Relaxed crystal structures

Hf3As (C2/c), relaxed in r2SCAN:
{"group": "C2/c", "cell": {"a": 15.418, "b": 5.391, "c": 15.349, "beta": 90.31}, "sites": [["Hf", "8f", 0.0494, 0.2471, 0.0166], ["Hf", "8f", 0.0579, 0.4815, 0.8334], ["Hf", "8f", 0.0831, 0.0396, 0.6919], ["Hf", "8f", 0.1551, 0.2766, 0.5105], ["Hf", "8f", 0.2336, 0.2347, 0.3015], ["Hf", "8f", 0.2392, 0.2897, 0.9052], ["As", "8f", 0.0838, 0.0211, 0.3718], ["As", "8f", 0.1221, 0.4559, 0.1676]]}

Hf3B4As (P-6m2), relaxed in r2SCAN:
{"group": "P-6m2", "cell": {"a": 3.213, "c": 10.752}, "sites": [["Hf", "1a", 0, 0, 0], ["Hf", "2g", 0, 0, 0.3156], ["B", "2h", "1/3", "2/3", 0.1598], ["B", "2i", "2/3", "1/3", 0.1615], ["As", "1d", "1/3", "2/3", 0.5]]}

Hf3Os3Si2As (P-6), relaxed in r2SCAN:
{"group": "P-6", "cell": {"a": 6.571, "c": 3.801}, "sites": [["Hf", "3k", 0.5878, 0.0101, 0.5], ["Os", "3j", 0.247, 0.0063, 0], ["As", "1c", "1/3", "2/3", 0], ["Si", "1e", "2/3", "1/3", 0], ["Si", "1b", 0, 0, 0.5]]}

HfFeAs (Pnma), no spin, relaxed in r2SCAN:
{"group": "Pnma", "cell": {"a": 6.382, "b": 3.871, "c": 7.121}, "sites": [["Hf", "4c", 0.0137, 0.25, 0.6904], ["Fe", "4c", 0.1464, 0.25, 0.0632], ["As", "4c", 0.7765, 0.25, 0.1138]]}

Hf3Re3B2As (P-6), relaxed in r2SCAN:
{"group": "P-6", "cell": {"a": 6.734, "c": 3.277}, "sites": [["Hf", "3k", 0.6176, 0.0268, 0.5], ["Re", "3j", 0.2447, 0.0013, 0], ["As", "1c", "1/3", "2/3", 0], ["B", "1e", "2/3", "1/3", 0], ["B", "1b", 0, 0, 0.5]]}

Hf3Ir3B2As (P-6), relaxed in r2SCAN:
{"group": "P-6", "cell": {"a": 6.382, "c": 3.648}, "sites": [["Hf", "3k", 0.6068, 0.0286, 0.5], ["Ir", "3j", 0.2482, 0.0134, 0], ["As", "1c", "1/3", "2/3", 0], ["B", "1e", "2/3", "1/3", 0], ["B", "1b", 0, 0, 0.5]]}
